Relaxed crystal structures

ZrMoO4 (I41/amd), relaxed in HSEsol:
{"group": "I4_1/amd", "origin": 2, "cell": {"a": 4.953, "c": 9.907}, "sites": [["Zr", "4a", 0, 0.75, 0.125], ["Mo", "4b", 0, 0.25, 0.375], ["O", "16f", 0.2575, 0, 0]]}
